Relaxed surfaces of HfMoZn4 (F-43m)

Miller indices refer to the conventional cell with roughly a = 7.1 Å. A slab's termination, or an adsorbate's site, needn't be the most stable one. Unless it was free, the lattice is the bulk crystal's, which may come from another functional.

A (110) slab (3 Hf, 3 Mo and 12 Zn atoms), relaxed in RPBE with the first 6 atoms held:
18
Lattice="5.0917 0 0 0 7.2008 0 0 0 21.3713" pbc="T T F"
Zn 2.546 6.305 10.046
Zn 0 2.705 10.059
Hf 0 0 11.325
Mo 2.546 1.8 11.325
Zn 1.266 4.496 11.325
Zn 3.825 4.496 11.325
Zn 0 3.375 7.358
Zn 2.546 5.844 7.493
Zn 1.259 0.828 8.617
Zn 3.833 0.828 8.617
Mo 0 5.404 8.933
Hf 2.546 3.535 8.982
Zn 0 2.708 12.761
Zn 2.546 6.249 12.789
Hf 2.546 3.514 13.643
Mo 0 5.478 13.579
Zn 1.263 0.822 14
Zn 3.828 0.822 14

A (110) slab (3 Hf, 3 Mo and 12 Zn atoms), relaxed in RPBE with the first 8 atoms held:
18
Lattice="5.0917 0 0 0 7.2008 0 0 0 21.3713" pbc="T T F"
Zn 0 3.375 6.108
Zn 2.546 5.844 6.243
Zn 1.259 0.828 7.367
Zn 3.833 0.828 7.367
Hf 2.546 3.535 7.732
Mo 0 5.404 7.683
Zn 0 2.705 8.809
Zn 2.546 6.305 8.796
Mo 2.546 1.917 10.102
Zn 1.253 4.503 10.076
Zn 3.839 4.503 10.076
Hf 0 7.164 10.057
Zn 0 2.729 11.513
Zn 2.546 6.269 11.532
Mo 0 5.519 12.322
Hf 2.546 3.541 12.401
Zn 1.264 0.847 12.734
Zn 3.828 0.847 12.734

A (110) slab with CO added as an adsorbate (1 C, 3 Hf, 3 Mo, 1 O and 12 Zn atoms), relaxed in RPBE with the first 8 atoms held:
20
Lattice="5.0917 0 0 0 7.2008 0 0 0 21.3713" pbc="T T F"
Zn 0 3.375 6.108
Zn 2.546 5.844 6.243
Zn 1.259 0.828 7.367
Zn 3.833 0.828 7.367
Hf 2.546 3.535 7.732
Mo 0 5.404 7.683
Zn 0 2.705 8.809
Zn 2.546 6.305 8.796
Hf 0.017 0.042 9.975
Mo 2.544 1.856 10.102
Zn 1.256 4.489 10.115
Zn 3.824 4.482 10.081
Zn 2.542 6.291 11.438
Zn 0.014 2.748 11.526
Mo 5.076 5.439 12.415
Zn 3.83 0.822 12.611
Hf 2.579 3.702 12.61
Zn 1.248 0.794 12.662
C 1.014 4.83 13.909
O 1.833 4.23 14.638

A (110) slab with CO added as an adsorbate (1 C, 3 Hf, 3 Mo, 1 O and 12 Zn atoms), relaxed in RPBE with the first 8 atoms held:
20
Lattice="5.0917 0 0 0 7.2008 0 0 0 21.3713" pbc="T T F"
Zn 0 3.375 6.108
Zn 2.546 5.844 6.243
Zn 1.259 0.828 7.367
Zn 3.833 0.828 7.367
Hf 2.546 3.535 7.732
Mo 0 5.404 7.683
Zn 0 2.705 8.809
Zn 2.546 6.305 8.796
Hf 0 0.049 9.941
Zn 1.257 4.483 10.097
Zn 3.835 4.483 10.097
Mo 2.546 1.877 10.205
Zn 0 2.678 11.465
Zn 2.546 6.22 11.492
Mo 0 5.326 12.422
Zn 1.241 0.734 12.643
Zn 3.851 0.734 12.643
Hf 2.546 3.646 12.559
C 0 4.16 14.017
O 0 3.518 15.024
